Relaxed structures: LaScO3/BaSnO3 on Ba0.5Pb0.5SnO3(001)

Each layer is strained to the substrate's lattice, and an alloy is one ordered cell. In a superlattice, the layers' middles were held while the interfaces relaxed.

A superlattice of the two layers (Ba11La13O72Sc13Sn11), relaxed in r2SCAN:
120
Lattice="5.801 0 0 0 5.801 0 0 0 48.8967" pbc="T T T"
Sn 5.767 0.018 -0.004
Sc 2.946 2.932 0.022
O 4.164 1.25 0.138
O 4.558 4.17 0.126
O 0.172 0.01 2.069
O 2.757 2.91 2.099
Ba 5.792 2.878 2.109
Ba 2.917 5.782 2.114
O 4.375 1.457 4.093
Sn 2.889 2.894 4.146
O 4.341 4.365 4.093
O 1.477 1.412 4.231
O 1.421 4.321 4.231
Sn 0.015 5.794 4.159
O 2.944 2.898 6.224
Ba 5.799 2.896 6.229
Ba 2.904 5.797 6.229
O 5.759 5.799 6.234
Sn 0 0 8.3
O 1.45 1.45 8.3
O 4.351 1.45 8.3
Sn 2.901 2.901 8.3
O 1.45 4.351 8.3
O 4.351 4.351 8.3
O 0 0 10.375
Ba 2.901 0 10.375
Ba 0 2.901 10.375
O 2.9 2.901 10.375
Sn 0 0 12.45
O 1.45 1.45 12.45
O 4.351 1.45 12.45
Sn 2.901 2.901 12.45
O 1.45 4.351 12.45
O 4.351 4.351 12.45
O 0 0 14.525
Ba 2.9 0 14.525
Ba 0 2.9 14.525
O 2.901 2.9 14.525
O 1.44 4.344 16.543
O 1.453 1.446 16.559
Sn 2.886 2.903 16.598
O 4.345 4.354 16.644
Sn 0.009 5.8 16.6
O 4.355 1.459 16.656
Ba 2.904 0.003 18.671
O 2.75 2.923 18.678
Ba 5.787 2.897 18.652
O 0.134 5.783 18.676
O 4.326 1.428 20.555
O 4.376 4.336 20.599
Sn 2.923 2.919 20.745
Sn 5.782 0.009 20.752
O 1.471 1.434 20.929
O 1.543 4.451 20.988
O 5.394 0.012 22.766
O 3.151 2.724 22.756
Ba 0.027 2.964 22.823
La 2.919 0.193 22.863
O 1.831 4.682 24.464
O 1.304 1.627 24.614
Sc 0.072 5.769 24.849
Sc 2.895 2.893 24.852
O 4.147 1.189 25.135
O 4.629 4.094 25.225
La 5.778 2.649 26.834
O 2.345 3.121 26.842
La 2.961 5.581 26.79
O 0.566 0.139 26.854
O 4.107 1.191 28.394
O 4.622 4.074 28.433
Sc 2.917 2.911 28.843
Sc 0.001 5.792 28.844
O 1.203 1.713 29.245
O 1.707 4.607 29.279
La 2.849 0.241 30.843
O 3.487 2.701 30.848
La 0.057 3.141 30.838
O 5.217 5.611 30.85
O 1.196 1.714 32.433
O 1.704 4.614 32.433
Sc 0 0 32.852
Sc 2.901 2.901 32.852
O 4.097 1.187 33.271
O 4.605 4.087 33.271
O 0.582 0.192 34.858
La 5.751 2.66 34.858
O 2.318 3.093 34.858
La 2.95 5.561 34.858
O 4.097 1.187 36.444
O 4.605 4.087 36.444
Sc 0 0 36.863
Sc 2.901 2.901 36.863
O 1.196 1.714 37.282
O 1.704 4.614 37.282
La 2.851 0.24 38.869
O 3.483 2.708 38.869
La 0.05 3.141 38.869
O 5.219 5.609 38.869
O 1.199 1.715 40.454
O 1.7 4.615 40.453
Sc 5.8 0.004 40.868
Sc 2.899 2.905 40.87
O 4.102 1.198 41.3
O 4.598 4.099 41.304
O 0.583 0.2 42.872
La 5.746 2.663 42.881
O 2.316 3.102 42.873
La 2.952 5.565 42.88
O 4.078 1.172 44.489
O 4.63 4.07 44.506
Sc 0.022 0 44.863
Sc 2.875 2.907 44.879
O 1.168 1.74 45.288
O 1.734 4.65 45.28
La 2.867 0.243 46.898
O 3.396 2.735 46.867
La 5.784 3.104 46.898
O 5.299 5.67 46.865
O 1.262 1.598 48.533
O 1.578 4.542 48.536
